Relaxed structures: Cs2Li2HfSe4

One point defect at a time was put into Cs2Li2HfSe4: Li-on-Hf antisite; Hf interstitial; O interstitial. The perfect cell has 36 atoms. Its lattice was held, and the atoms relaxed.

Cs2Li2HfSe4 (C222), relaxed in HSE06:
{"group": "C222", "cell": {"a": 6.398, "b": 14.396, "c": 6.373}, "sites": [["Cs", "4k", 0.25, 0.25, 0.2644], ["Hf", "2b", 0, 0.5, 0], ["Li", "2a", 0, 0, 0], ["Li", "2c", 0, 0.5, 0.5], ["Se", "8l", 0.2307, 0.404, 0.7695]]}

A neutral Li-on-Hf antisite in Cs2Li2HfSe4 (C222), 36-atom cell, spin-polarized, relaxed in HSE06:
36
Lattice="3.1992 7.198 -6.3726 3.1992 -7.198 -6.3726 -12.7968 0 0" pbc="T T T"
Li -6.287 0.028 -12.677
Se 1.694 -1.358 -11.28
Se 4.684 1.343 -11.242
Se -1.588 1.644 -11.175
Li -3.274 -0.001 -9.703
Li 3.209 -0.056 -9.526
Cs -4.694 -3.645 -8.218
Cs 1.528 -3.617 -8.109
Se -1.682 -1.347 -7.961
Cs -8.013 3.617 -7.983
Cs -1.652 3.617 -7.994
Se -4.743 1.261 -7.887
Se -8.167 -1.548 -7.767
Se 1.778 1.331 -7.787
Se -5.188 5.843 -7.566
Li -6.398 -6.719 -6.373
Li -6.398 -0.143 -6.373
Hf -3.207 -0.08 -6.445
Li 0 -0.004 -6.373
Hf -9.59 -0.08 -6.3
Se -7.609 5.843 -5.18
Se -4.629 -1.548 -4.978
Se -1.778 1.331 -4.958
Se -8.054 1.261 -4.858
Se 1.682 -1.347 -4.785
Cs -4.784 3.617 -4.762
Cs 1.652 3.617 -4.751
Cs -1.528 -3.617 -4.636
Cs -8.103 -3.645 -4.527
Li -3.209 -0.056 -3.219
Li -9.523 -0.001 -3.042
Se -11.208 1.644 -1.57
Se -1.694 -1.358 -1.465
Se -4.684 1.343 -1.503
Li -6.51 0.028 -0.068
Hf -3.199 -0.001 0

A neutral Li-on-Hf antisite in Cs2Li2HfSe4 (C222), 36-atom cell, spin-polarized, relaxed in PBEsol:
36
Lattice="3.1448 6.9957 -6.2729 3.1448 -6.9957 -6.2729 -12.5792 0 0" pbc="T T T"
Se -4.531 -1.487 -11.183
Se -1.726 1.513 -11.161
Se 1.656 -1.356 -11.068
Se 4.628 1.342 -11.07
Li -3.141 0.001 -9.578
Li 3.135 -0.002 -9.377
Cs -4.676 -3.526 -7.991
Cs -1.632 3.536 -7.971
Cs 1.6 -3.543 -7.937
Cs -7.883 3.53 -7.944
Se -1.63 -1.329 -7.806
Se -4.661 1.314 -7.81
Se -7.997 -1.406 -7.686
Se 1.71 1.404 -7.677
Li -9.31 -6.994 -6.273
Li -6.29 -6.953 -6.273
Li -3.269 -6.994 -6.273
Li -6.29 -0.038 -6.273
Hf -3.143 -0.005 -6.341
Li 0 0.03 -6.273
Hf 0 6.984 -6.273
Hf -9.436 -0.005 -6.205
Se -4.583 -1.406 -4.86
Se -1.71 1.404 -4.869
Se 1.63 -1.329 -4.74
Se -7.918 1.314 -4.736
Cs -7.903 -3.526 -4.555
Cs -1.6 -3.543 -4.609
Cs -4.697 3.53 -4.601
Cs 1.632 3.536 -4.575
Li -3.135 -0.002 -3.169
Li -9.438 0.001 -2.968
Se -1.656 -1.356 -1.477
Se -4.628 1.342 -1.476
Se -8.048 -1.487 -1.362
Se -10.853 1.513 -1.385

A neutral Li-on-Hf antisite in Cs2Li2HfSe4 (C222), 36-atom cell, spin-polarized, relaxed in r2SCAN:
36
Lattice="3.1839 7.1532 -6.3517 3.1839 -7.1532 -6.3517 -12.7354 0 0" pbc="T T T"
Se 1.682 -1.353 -11.232
Se 4.672 1.343 -11.205
Se -1.583 1.638 -11.142
Li -3.223 0.011 -9.69
Li 3.194 -0.051 -9.496
Cs -4.7 -3.619 -8.193
Cs 1.529 -3.601 -8.102
Cs -7.969 3.58 -7.992
Cs -1.672 3.616 -7.987
Se -1.66 -1.349 -7.933
Se -4.726 1.255 -7.868
Se 1.765 1.337 -7.761
Se -8.119 -1.539 -7.749
Se -5.133 5.774 -7.569
Li -3.312 -7.113 -6.386
Li -6.368 -6.719 -6.352
Li -6.368 -0.138 -6.352
Hf -3.19 -0.079 -6.427
Li 0 0 -6.352
Li -9.424 -7.113 -6.317
Hf -9.546 -0.079 -6.277
Se -7.603 5.774 -5.135
Se -4.617 -1.539 -4.954
Se -1.765 1.337 -4.943
Se 1.66 -1.349 -4.771
Se -8.009 1.255 -4.835
Cs -4.766 3.58 -4.711
Cs 1.672 3.616 -4.716
Cs -1.529 -3.601 -4.601
Cs -8.035 -3.619 -4.51
Li -3.194 -0.051 -3.208
Li -9.512 0.011 -3.013
Se -11.152 1.638 -1.561
Se -1.682 -1.353 -1.472
Se -4.672 1.343 -1.498
Hf -3.184 0.001 0

A neutral Hf interstitial in Cs2Li2HfSe4 (C222), 36-atom cell, relaxed in HSE06:
37
Lattice="3.1992 7.198 -6.3726 3.1992 -7.198 -6.3726 -12.7968 0 0" pbc="T T T"
Se 1.709 -1.422 -11.475
Se -1.81 1.35 -11.484
Se -4.706 -1.439 -11.389
Se 4.612 1.36 -11.392
Li -3.219 -0.026 -9.654
Li 3.124 -0.045 -9.641
Cs -1.646 3.583 -8.254
Cs -4.823 -3.569 -8.198
Cs 1.506 -3.563 -8.2
Cs -7.996 3.382 -8.152
Se -1.635 -1.463 -7.99
Se -4.663 1.362 -7.953
Se 1.567 1.42 -7.964
Se -8.229 -1.443 -7.938
Li -6.44 -0.052 -6.485
Hf -3.193 -0.05 -6.474
Hf -0.044 -0.023 -6.513
Hf 3.105 -0.026 -6.454
Li 3.155 7.167 -6.375
Se -4.707 -1.466 -5.039
Se -8.17 1.369 -5.008
Se 1.497 -1.419 -4.908
Se -1.606 1.356 -4.917
Cs -1.708 -3.701 -4.813
Cs -8.068 -3.593 -4.811
Cs -4.821 3.495 -4.829
Cs 1.621 3.65 -4.787
Li -9.518 -0.072 -3.353
Li -3.376 -0.012 -3.37
Li -0.048 -0.033 -3.311
Se -1.686 -1.32 -1.67
Se -11.2 1.257 -1.666
Se -8.176 -1.469 -1.593
Se -4.734 1.362 -1.605
Hf -9.669 -0.08 -0.16
Li -6.453 -0.049 -0.165
Hf -3.227 0 -0.161

A neutral Hf interstitial in Cs2Li2HfSe4 (C222), 36-atom cell, relaxed in PBEsol:
37
Lattice="3.1448 6.9957 -6.2729 3.1448 -6.9957 -6.2729 -12.5792 0 0" pbc="T T T"
Se 1.66 -1.414 -11.264
Se -1.761 1.347 -11.271
Se -4.643 -1.442 -11.202
Se 4.555 1.364 -11.203
Li -3.177 -0.034 -9.506
Li 3.085 -0.038 -9.494
Cs -4.741 -3.489 -8.083
Cs 1.491 -3.473 -8.079
Cs -1.63 3.487 -8.133
Cs -7.862 3.316 -8.031
Se -1.617 -1.453 -7.873
Se -8.041 -1.437 -7.83
Se -4.631 1.353 -7.847
Se 1.554 1.41 -7.845
Hf -3.179 -0.053 -6.376
Li -6.331 -0.049 -6.389
Hf -0.042 -0.023 -6.412
Hf 3.093 -0.026 -6.354
Li 3.101 6.963 -6.286
Se -4.673 -1.465 -4.949
Se -7.985 1.366 -4.918
Se -1.599 1.367 -4.859
Se 1.49 -1.424 -4.841
Cs -1.683 -3.598 -4.727
Cs -7.947 -3.514 -4.72
Cs -4.726 3.414 -4.739
Cs 1.595 3.548 -4.707
Li -9.356 -0.068 -3.296
Li -3.32 -0.013 -3.314
Li -0.051 -0.029 -3.268
Se -1.653 -1.334 -1.657
Se -11.013 1.273 -1.652
Se -8.009 -1.463 -1.575
Se -4.679 1.364 -1.586
Hf -9.5 -0.074 -0.153
Hf -3.175 -0.001 -0.154
Li -6.341 -0.044 -0.146

A neutral Hf interstitial in Cs2Li2HfSe4 (C222), 36-atom cell, relaxed in r2SCAN:
37
Lattice="3.1839 7.1532 -6.3517 3.1839 -7.1532 -6.3517 -12.7354 0 0" pbc="T T T"
Se -4.687 -1.441 -11.353
Se 1.692 -1.421 -11.425
Se -1.794 1.35 -11.433
Se 4.597 1.361 -11.355
Li -3.208 -0.033 -9.623
Li 3.113 -0.039 -9.61
Cs -4.804 -3.557 -8.188
Cs 1.506 -3.55 -8.183
Cs -1.644 3.567 -8.242
Cs -7.957 3.377 -8.137
Se -1.632 -1.467 -7.974
Se -8.176 -1.441 -7.917
Se -4.653 1.362 -7.935
Se 1.564 1.423 -7.945
Hf -3.187 -0.051 -6.457
Li -6.409 -0.049 -6.466
Hf -0.043 -0.025 -6.499
Hf 3.099 -0.025 -6.434
Li 3.14 7.121 -6.353
Se -4.697 -1.465 -5.021
Se -8.12 1.371 -4.988
Se 1.493 -1.428 -4.893
Se -1.6 1.365 -4.907
Cs -1.705 -3.681 -4.786
Cs -8.04 -3.583 -4.778
Cs -4.789 3.482 -4.795
Cs 1.615 3.631 -4.759
Li -3.366 -0.01 -3.36
Li -9.466 -0.074 -3.342
Li -0.048 -0.034 -3.298
Se -1.679 -1.33 -1.665
Se -11.145 1.266 -1.661
Se -8.125 -1.466 -1.587
Se -4.721 1.361 -1.599
Hf -9.619 -0.075 -0.157
Li -6.421 -0.048 -0.155
Hf -3.214 -0.004 -0.158

A neutral O interstitial in Cs2Li2HfSe4 (C222), 36-atom cell, relaxed in HSE06:
37
Lattice="3.1992 7.198 -6.3726 3.1992 -7.198 -6.3726 -12.7968 0 0" pbc="T T T"
Se -4.744 -1.444 -11.357
Se 1.71 -1.389 -11.296
Se -1.778 1.348 -11.288
Se 4.667 1.33 -11.272
Li 3.189 -0.067 -9.561
Li -3.435 -0.135 -9.531
Cs 1.678 -3.683 -8.065
Cs -4.752 -3.617 -8.071
O -2.744 -1.261 -8.088
Se -0.937 -0.582 -8.056
Cs -7.934 3.511 -8.043
Cs -1.543 3.493 -8.034
Se -8.094 -1.418 -7.845
Se 1.622 1.222 -7.759
Se -4.695 1.488 -7.776
Hf -3.106 -0.013 -6.549
Li -3.227 -7.189 -6.377
Li -6.339 -0.01 -6.363
Hf -6.424 7.168 -6.394
Hf -9.583 -0.101 -6.338
Li 0.073 0.099 -5.789
Se -4.54 -1.431 -5.027
Se -8.12 1.342 -4.924
Se 1.825 -1.495 -4.79
Se -1.789 1.435 -4.847
Cs -7.904 -3.615 -4.663
Cs 1.639 3.643 -4.693
Cs -4.738 3.653 -4.663
Cs -1.591 -3.677 -4.615
Li -3.236 0.019 -3.262
Li -9.55 -0.019 -3.168
Se -8.108 -1.394 -1.466
Se -1.761 -1.392 -1.51
Se -11.074 1.368 -1.502
Se -4.692 1.43 -1.452
Li -0.019 -0.029 -0.065
Hf -3.22 -0.007 -0.023

A neutral O interstitial in Cs2Li2HfSe4 (C222), 36-atom cell, relaxed in PBEsol:
37
Lattice="3.1448 6.9957 -6.2729 3.1448 -6.9957 -6.2729 -12.5792 0 0" pbc="T T T"
Se -4.687 -1.443 -11.173
Se 1.661 -1.385 -11.106
Se -1.716 1.32 -11.091
Se 4.604 1.324 -11.083
Li -3.336 -0.133 -9.388
Li 3.128 -0.067 -9.422
Cs 1.627 -3.57 -7.951
Cs -4.662 -3.501 -7.962
O -2.658 -1.271 -7.964
Se -0.795 -0.462 -7.918
Cs -7.803 3.401 -7.93
Cs -1.537 3.412 -7.928
Se -7.945 -1.41 -7.746
Se -4.622 1.48 -7.675
Se 1.51 1.187 -7.65
Hf -3.032 -0.02 -6.459
Li -6.228 -0.005 -6.273
Hf -6.314 6.96 -6.297
Hf -9.44 -0.123 -6.243
Li 0.063 0.082 -5.599
Se -4.485 -1.426 -4.943
Se -7.996 1.343 -4.856
Se 1.796 -1.53 -4.689
Se -1.762 1.461 -4.746
Cs -1.59 -3.578 -4.555
Cs -7.747 -3.521 -4.578
Cs 1.589 3.543 -4.6
Cs -4.661 3.588 -4.541
Li -3.198 0.021 -3.217
Li -9.39 -0.015 -3.119
Se -7.957 -1.401 -1.466
Se -1.712 -1.395 -1.509
Se -10.897 1.373 -1.494
Se -4.633 1.416 -1.45
Li -0.017 -0.025 -0.073
Li -6.314 0 -0.017
Hf -3.164 -0.013 -0.029

A neutral O interstitial in Cs2Li2HfSe4 (C222), 36-atom cell, relaxed in r2SCAN:
37
Lattice="3.1839 7.1532 -6.3517 3.1839 -7.1532 -6.3517 -12.7354 0 0" pbc="T T T"
Se -4.725 -1.443 -11.313
Se 1.704 -1.388 -11.258
Se -1.756 1.344 -11.25
Se 4.657 1.334 -11.234
Li -3.405 -0.136 -9.498
Li 3.181 -0.063 -9.533
Cs 1.675 -3.656 -8.058
Cs -4.743 -3.591 -8.064
O -2.745 -1.292 -8.051
Se -0.913 -0.589 -8.03
Cs -7.914 3.492 -8.032
Cs -1.543 3.481 -8.039
Se -8.046 -1.416 -7.822
Se -4.675 1.482 -7.754
Se 1.603 1.218 -7.744
Hf -3.095 -0.023 -6.526
Hf -6.39 7.12 -6.373
Hf -9.538 -0.104 -6.32
Li -6.31 -0.005 -6.34
Li 0.071 0.097 -5.763
Se -4.537 -1.428 -5
Se -8.083 1.345 -4.908
Se 1.812 -1.5 -4.775
Se -1.779 1.436 -4.831
Cs 1.621 3.613 -4.66
Cs -7.871 -3.601 -4.628
Cs -1.576 -3.626 -4.615
Cs -4.718 3.66 -4.588
Li -3.227 0.022 -3.25
Li -9.501 -0.021 -3.157
Se -8.062 -1.401 -1.464
Se -1.741 -1.391 -1.509
Se -11.023 1.365 -1.5
Se -4.671 1.43 -1.452
Li -0.014 -0.028 -0.064
Li -6.39 0.008 -0.008
Hf -3.198 -0.006 -0.025
